Relaxed structures from a DFT study of the etch step (*Ge)2(*GeH)SiF + HF(g) + H2O(g) → (*Ge)(*GeH)SiF2 + *GeH + H2O(g) (HF breaking the Si-Ge back bond, with H2O as the proton's relay; Ge in place of three of the site's Si neighbours) on Si(100)-(2×1), with one H on each dimer atom

They can include metastable forms and reference structures, such as a clean host or a free molecule. Learned potentials proposed many of the starting structures, and made any amorphous part.

A slab (F2Ge3H26OSi53), relaxed in r2SCAN+rVV10 with the first 32 atoms held:
85
Lattice="10.8715 0 0 0 10.8715 0 0 0 25" pbc="T T F"
H 0.806 0.806 6.005
H 6.239 0.804 6
H 1.912 1.912 6.005
H 7.35 1.914 6
H 3.524 3.524 6.005
H 8.957 3.522 6
H 4.63 4.63 6.005
H 10.068 4.632 6
H 0.804 6.239 6
H 6.242 6.242 6.005
H 7.348 7.348 6.005
H 1.914 7.35 6
H 3.522 8.957 6
H 8.959 8.959 6.005
H 4.632 10.068 6
H 10.066 10.066 6.005
Si 0 0 6.928
Si 5.436 0 6.928
Si 2.718 2.718 6.928
Si 8.154 2.718 6.928
Si 0 5.436 6.928
Si 5.436 5.436 6.928
Si 2.718 8.154 6.928
Si 8.154 8.154 6.928
Si 4.077 1.359 8.287
Si 9.513 1.359 8.287
Si 1.359 4.077 8.287
Si 6.795 4.077 8.287
Si 4.077 6.795 8.287
Si 9.513 6.795 8.287
Si 1.359 9.513 8.287
Si 6.795 9.513 8.287
Si 8.13 0.024 9.644
Si 5.461 2.692 9.644
Si 10.851 2.741 9.642
Si 8.171 5.416 9.642
Si 2.699 5.457 9.647
Si 0.022 8.133 9.64
Si 5.41 8.175 9.644
Si 2.74 10.851 9.643
Si 1.358 1.359 10.921
Si 4.084 4.073 10.924
Si 6.787 6.791 10.923
Si 9.514 9.515 10.917
Si 6.793 1.355 11.089
Si 9.511 4.079 11.073
Si 1.365 6.804 11.077
Si 4.072 9.51 11.08
Si 2.736 2.702 12.234
Si 5.442 5.422 12.248
Si 8.148 8.158 12.228
Si 0.005 10.866 12.239
Si 8.166 2.716 12.48
Si 10.856 5.461 12.457
Si 2.701 8.174 12.487
Si 5.433 10.856 12.486
Si 9.587 1.278 13.72
Si 3.989 1.398 13.726
Ge 1.406 4.008 13.743
Si 6.756 4.158 13.721
Si 9.439 6.882 13.712
Si 6.873 9.432 13.729
Si 1.282 9.594 13.746
Ge 4.152 6.751 13.783
Si 7.679 5.941 14.946
Si 10.351 8.672 14.933
Si 8.651 10.372 14.937
Si 2.205 0.498 14.971
Si 0.489 2.176 14.968
Ge 4.975 3.177 14.978
Si 3.246 4.894 14.962
Si 5.998 7.656 14.994
F 2.839 8.322 16.063
H 8.086 5.549 16.33
H 10.692 8.289 16.339
H 8.276 10.747 16.333
H 2.586 0.16 16.369
H 0.102 2.563 16.357
H 5.352 2.795 16.417
H 5.662 8.031 16.395
F 2.83 5.209 16.512
H 2.443 7.965 16.873
H 2.008 6.326 17.797
H 0.868 7.329 18.046
O 1.825 7.234 18.076

A slab (F2Ge3H26OSi53), relaxed in r2SCAN+rVV10 with the first 32 atoms held:
85
Lattice="10.8715 0 0 0 10.8715 0 0 0 25" pbc="T T F"
H 0.806 0.806 6.005
H 6.239 0.804 6
H 1.912 1.912 6.005
H 7.35 1.914 6
H 3.524 3.524 6.005
H 8.957 3.522 6
H 4.63 4.63 6.005
H 10.068 4.632 6
H 0.804 6.239 6
H 6.242 6.242 6.005
H 7.348 7.348 6.005
H 1.914 7.35 6
H 3.522 8.957 6
H 8.959 8.959 6.005
H 4.632 10.068 6
H 10.066 10.066 6.005
Si 0 0 6.928
Si 5.436 0 6.928
Si 2.718 2.718 6.928
Si 8.154 2.718 6.928
Si 0 5.436 6.928
Si 5.436 5.436 6.928
Si 2.718 8.154 6.928
Si 8.154 8.154 6.928
Si 4.077 1.359 8.287
Si 9.513 1.359 8.287
Si 1.359 4.077 8.287
Si 6.795 4.077 8.287
Si 4.077 6.795 8.287
Si 9.513 6.795 8.287
Si 1.359 9.513 8.287
Si 6.795 9.513 8.287
Si 8.13 0.024 9.644
Si 5.461 2.693 9.644
Si 10.85 2.743 9.643
Si 8.174 5.414 9.642
Si 2.697 5.455 9.647
Si 0.02 8.132 9.64
Si 5.413 8.174 9.642
Si 2.738 10.854 9.641
Si 1.362 1.367 10.923
Si 4.08 4.07 10.924
Si 6.794 6.795 10.921
Si 9.51 9.511 10.917
Si 6.798 1.36 11.089
Si 9.515 4.082 11.08
Si 1.349 6.789 11.077
Si 4.075 9.514 11.073
Si 10.867 0.006 12.228
Si 2.731 2.712 12.247
Si 5.451 5.418 12.235
Si 8.159 8.149 12.239
Si 8.169 2.721 12.486
Si 10.851 5.453 12.487
Si 2.693 8.169 12.457
Si 5.438 10.859 12.479
Si 9.593 1.281 13.729
Si 3.996 1.398 13.72
Si 6.756 4.165 13.726
Ge 4.145 6.747 13.744
Si 9.431 6.871 13.746
Si 6.875 9.438 13.72
Si 1.272 9.586 13.712
Ge 1.403 4.001 13.783
Si 2.213 0.475 14.946
Si 10.352 8.674 14.933
Si 8.653 10.374 14.937
Si 0.497 2.156 14.994
Ge 4.976 3.178 14.976
Si 3.26 4.906 14.962
Si 7.656 5.949 14.971
Si 5.978 7.665 14.968
F 10.707 5.316 16.069
H 2.606 0.069 16.329
H 10.734 8.333 16.339
H 8.277 10.748 16.333
H 0.123 2.492 16.395
H 5.355 2.802 16.416
H 7.993 5.568 16.37
H 5.592 8.053 16.357
F 2.948 5.317 16.514
H 0.193 5.712 16.879
H 1.836 6.133 17.804
H 0.848 7.285 18.048
O 0.93 6.327 18.082

A slab (F2Ge3H26OSi53), relaxed in r2SCAN+rVV10 with the first 32 atoms held:
85
Lattice="10.8715 0 0 0 10.8715 0 0 0 25" pbc="T T F"
H 0.806 0.806 6.005
H 6.239 0.804 6
H 1.912 1.912 6.005
H 7.35 1.914 6
H 3.524 3.524 6.005
H 8.957 3.522 6
H 4.63 4.63 6.005
H 10.068 4.632 6
H 0.804 6.239 6
H 6.242 6.242 6.005
H 7.348 7.348 6.005
H 1.914 7.35 6
H 3.522 8.957 6
H 8.959 8.959 6.005
H 4.632 10.068 6
H 10.066 10.066 6.005
Si 0 0 6.928
Si 5.436 0 6.928
Si 2.718 2.718 6.928
Si 8.154 2.718 6.928
Si 0 5.436 6.928
Si 5.436 5.436 6.928
Si 2.718 8.154 6.928
Si 8.154 8.154 6.928
Si 4.077 1.359 8.287
Si 9.513 1.359 8.287
Si 1.359 4.077 8.287
Si 6.795 4.077 8.287
Si 4.077 6.795 8.287
Si 9.513 6.795 8.287
Si 1.359 9.513 8.287
Si 6.795 9.513 8.287
Si 8.131 0.023 9.643
Si 5.461 2.694 9.644
Si 10.852 2.745 9.641
Si 8.173 5.418 9.641
Si 2.699 5.456 9.65
Si 0.024 8.131 9.644
Si 5.408 8.174 9.643
Si 2.738 10.848 9.641
Si 1.36 1.36 10.915
Si 4.084 4.073 10.927
Si 6.788 6.793 10.921
Si 9.513 9.514 10.918
Si 6.795 1.356 11.084
Si 9.522 4.094 11.073
Si 1.363 6.799 11.086
Si 4.059 9.498 11.08
Si 0.002 0.005 12.232
Si 2.736 2.696 12.233
Si 5.447 5.424 12.249
Si 8.146 8.158 12.23
Si 8.175 2.727 12.461
Si 10.862 5.465 12.483
Si 2.693 8.162 12.503
Si 5.425 10.848 12.464
Si 9.581 1.292 13.707
Si 3.998 1.387 13.712
Si 6.765 4.151 13.709
Si 9.446 6.909 13.731
Si 6.86 9.44 13.713
Si 1.254 9.59 13.742
Ge 1.432 4.006 13.756
Ge 4.149 6.723 13.797
Si 7.674 5.945 14.932
Si 8.617 10.407 14.918
Si 2.215 0.481 14.954
Si 0.498 2.163 14.956
Ge 5.003 3.149 14.962
Si 3.276 4.858 15.003
Si 5.994 7.664 14.986
Si 10.313 8.722 14.964
F 1.507 6.908 15.484
H 0.972 6.414 16.137
H 2.599 0.108 16.347
H 8.074 5.545 16.325
H 8.222 10.805 16.302
H 0.115 2.54 16.357
H 5.406 2.746 16.388
H 5.648 8.041 16.387
H 10.578 8.427 16.399
F 2.935 5.022 16.58
H 10.123 5.385 16.747
H 0.589 4.715 17.143
O 0.145 5.568 17.066

A slab (F2Ge3H26OSi53), relaxed in r2SCAN+rVV10 with the first 32 atoms held:
85
Lattice="10.8715 0 0 0 10.8715 0 0 0 25" pbc="T T F"
H 0.806 0.806 6.005
H 6.239 0.804 6
H 1.912 1.912 6.005
H 7.35 1.914 6
H 3.524 3.524 6.005
H 8.957 3.522 6
H 4.63 4.63 6.005
H 10.068 4.632 6
H 0.804 6.239 6
H 6.242 6.242 6.005
H 7.348 7.348 6.005
H 1.914 7.35 6
H 3.522 8.957 6
H 8.959 8.959 6.005
H 4.632 10.068 6
H 10.066 10.066 6.005
Si 0 0 6.928
Si 5.436 0 6.928
Si 2.718 2.718 6.928
Si 8.154 2.718 6.928
Si 0 5.436 6.928
Si 5.436 5.436 6.928
Si 2.718 8.154 6.928
Si 8.154 8.154 6.928
Si 4.077 1.359 8.287
Si 9.513 1.359 8.287
Si 1.359 4.077 8.287
Si 6.795 4.077 8.287
Si 4.077 6.795 8.287
Si 9.513 6.795 8.287
Si 1.359 9.513 8.287
Si 6.795 9.513 8.287
Si 8.126 0.022 9.644
Si 5.459 2.688 9.644
Si 10.852 2.741 9.642
Si 8.173 5.416 9.639
Si 2.701 5.457 9.646
Si 0.023 8.135 9.639
Si 5.411 8.177 9.646
Si 2.74 10.853 9.646
Si 1.361 1.365 10.926
Si 4.08 4.068 10.921
Si 6.794 6.794 10.921
Si 9.51 9.513 10.915
Si 6.778 1.34 11.092
Si 9.509 4.077 11.071
Si 1.374 6.813 11.074
Si 4.077 9.519 11.086
Si 10.864 0.004 12.231
Si 2.738 2.705 12.248
Si 5.455 5.41 12.232
Si 8.15 8.16 12.236
Si 10.865 5.466 12.44
Si 8.152 2.703 12.461
Si 2.711 8.184 12.492
Si 5.426 10.85 12.52
Si 9.568 1.28 13.709
Ge 1.4 4.024 13.742
Si 6.754 4.138 13.71
Si 9.452 6.87 13.7
Si 1.277 9.616 13.736
Si 3.974 1.402 13.757
Ge 4.184 6.747 13.757
Si 6.875 9.415 13.756
Si 3.248 4.917 14.946
Si 7.712 5.896 14.927
Si 10.354 8.669 14.919
Si 8.655 10.373 14.946
Si 2.156 0.54 14.982
Si 0.446 2.208 14.952
Ge 4.969 3.189 14.992
Si 6.042 7.605 15.003
F 4.11 9.517 15.535
H 3.558 8.969 16.132
H 0.045 2.599 16.336
H 8.122 5.488 16.304
H 10.726 8.282 16.324
H 8.301 10.748 16.346
H 2.412 0.246 16.418
H 5.35 2.829 16.434
H 5.759 7.858 16.441
F 2.852 5.372 16.472
H 1.732 8.294 16.825
H 2.782 7.169 16.908
O 2.669 8.129 16.993
